Relaxed structures: I41/amd Sn(110) on P63/mmc Ru(0001)

6 cells of Sn(110) on 12 of Ru(0001), with [1-10] along [1-210]; the film is strained by −1.9% and −2.1% in the plane and +1.7% along its normal. The learned potential PET-MAD placed the film on the substrate, for up to three pairs of terminations. DFT then relaxed up to 6 Å on each side of the interface, with the rest of the substrate held and the rest of the film rigid, and the same atoms of each slab alone.

The interface (Ru72Sn36), relaxed in r2SCAN+rVV10:
108
Lattice="-4.0487 -7.0126 0 8.0975 -4.6751 0 0 0 38.4" pbc="T T F"
Ru 4.05 -10.131 7.532
Ru 0.001 -7.793 7.532
Ru 2.7 -7.793 7.532
Ru 5.399 -7.793 7.532
Ru -1.349 -5.455 7.532
Ru 1.35 -5.455 7.532
Ru 4.05 -5.455 7.532
Ru 6.749 -5.455 7.532
Ru 0.001 -3.118 7.532
Ru 2.7 -3.118 7.532
Ru 5.399 -3.118 7.532
Ru 1.35 -0.78 7.532
Ru 1.35 -8.571 9.584
Ru 4.049 -8.571 9.584
Ru -2.699 -6.233 9.584
Ru 0 -6.233 9.584
Ru 2.699 -6.233 9.584
Ru 5.399 -6.233 9.584
Ru -1.349 -3.896 9.584
Ru 1.35 -3.896 9.584
Ru 4.049 -3.896 9.584
Ru 6.748 -3.896 9.584
Ru 0 -1.558 9.584
Ru 2.699 -1.558 9.584
Ru 4.048 -10.13 11.735
Ru -0.001 -7.793 11.735
Ru 2.699 -7.793 11.735
Ru 5.398 -7.793 11.735
Ru -1.35 -5.455 11.735
Ru 1.349 -5.455 11.735
Ru 4.048 -5.455 11.735
Ru 6.747 -5.455 11.735
Ru -0.001 -3.118 11.735
Ru 2.699 -3.118 11.735
Ru 5.398 -3.118 11.735
Ru 1.349 -0.78 11.735
Ru 2.692 -10.901 13.891
Ru 1.34 -8.571 13.891
Ru 4.035 -8.568 13.896
Ru -2.71 -6.228 13.898
Ru -0.002 -6.228 13.893
Ru 2.688 -6.228 13.889
Ru 5.394 -6.235 13.892
Ru -1.357 -3.891 13.891
Ru 1.34 -3.888 13.897
Ru 4.04 -3.889 13.896
Ru -0.007 -1.552 13.893
Ru 2.689 -1.556 13.896
Ru 4.041 -10.126 16.027
Ru -2.696 -7.791 16.006
Ru -0.014 -7.796 16.011
Ru 2.686 -7.78 16.012
Ru 5.39 -7.812 16.002
Ru -1.346 -5.459 16.015
Ru 4.048 -5.463 16.005
Ru 1.356 -5.442 16.011
Ru 6.746 -5.438 16.012
Ru -0.013 -3.117 16.023
Ru 2.69 -3.122 16.028
Ru 5.401 -3.13 16.012
Ru 1.326 -8.588 18.037
Ru 5.407 -6.26 18.044
Ru -0.006 -1.527 18.043
Ru -1.353 -8.565 18.109
Ru 4.019 -8.537 18.091
Ru -2.688 -6.24 18.09
Ru 0.017 -6.231 18.055
Ru 2.692 -6.227 18.073
Ru -1.361 -3.899 18.077
Ru 1.307 -3.897 18.108
Ru 4.061 -3.918 18.086
Ru 6.734 -3.904 18.115
Sn 2.174 -7.675 20.335
Sn 5.313 -5.002 20.345
Sn -0.354 -2.709 20.344
Sn 4.465 -9.815 20.377
Sn -1.114 -6.91 20.353
Sn 2.703 -3.336 20.362
Sn 0.835 -5.153 22.336
Sn 0.366 -9.267 22.502
Sn 3.714 -6.528 22.509
Sn -1.98 -3.718 22.538
Sn 1.275 -1.002 22.508
Sn 2.867 -10.942 22.594
Sn 3.202 -8.744 24.603
Sn 0.5 -7.188 24.596
Sn 6.615 -6.173 24.608
Sn -2.17 -5.801 24.593
Sn 3.908 -4.464 24.593
Sn 1.228 -3.1 24.581
Sn 1.528 -10.185 26.652
Sn -1.171 -8.627 26.652
Sn 4.902 -7.458 26.652
Sn -3.871 -7.069 26.652
Sn 2.202 -5.9 26.652
Sn -0.497 -4.341 26.652
Sn 4.564 -9.599 28.813
Sn 1.865 -8.041 28.813
Sn -0.834 -6.482 28.813
Sn 5.239 -5.314 28.813
Sn 2.539 -3.755 28.813
Sn -0.16 -2.197 28.813
Sn 2.878 -10.963 30.848
Sn 0.178 -9.405 30.848
Sn -2.521 -7.847 30.848
Sn 3.552 -6.678 30.848
Sn 0.853 -5.12 30.848
Sn -1.846 -3.561 30.848

The strained slab of I41/amd Sn(110) alone (Sn36), relaxed in r2SCAN+rVV10:
36
Lattice="-4.0487 -7.0126 0 8.0975 -4.6751 0 0 0 24" pbc="T T F"
Sn 2.234 -8.707 6.775
Sn -0.464 -7.146 6.776
Sn 5.609 -5.98 6.776
Sn -3.162 -5.588 6.777
Sn 2.909 -4.421 6.775
Sn 0.211 -2.861 6.777
Sn 3.344 -6.836 8.78
Sn 0.646 -5.277 8.782
Sn 6.719 -4.109 8.781
Sn -2.053 -3.718 8.783
Sn 4.02 -2.55 8.78
Sn 1.322 -0.991 8.783
Sn 3.637 -9.207 10.973
Sn 0.938 -7.648 10.973
Sn 7.01 -6.478 10.973
Sn -1.761 -6.09 10.973
Sn 4.311 -4.92 10.973
Sn 1.612 -3.362 10.973
Sn 1.54 -10.201 13.026
Sn -1.159 -8.642 13.026
Sn 4.914 -7.474 13.026
Sn -3.858 -7.084 13.026
Sn 2.215 -5.915 13.026
Sn -0.484 -4.357 13.026
Sn 4.576 -9.614 15.187
Sn 1.877 -8.056 15.187
Sn -0.822 -6.498 15.187
Sn 5.251 -5.329 15.187
Sn 2.552 -3.771 15.187
Sn -0.147 -2.212 15.187
Sn 2.89 -10.979 17.222
Sn 0.191 -9.42 17.222
Sn -2.509 -7.862 17.222
Sn 3.565 -6.693 17.222
Sn 0.865 -5.135 17.222
Sn -1.834 -3.577 17.222
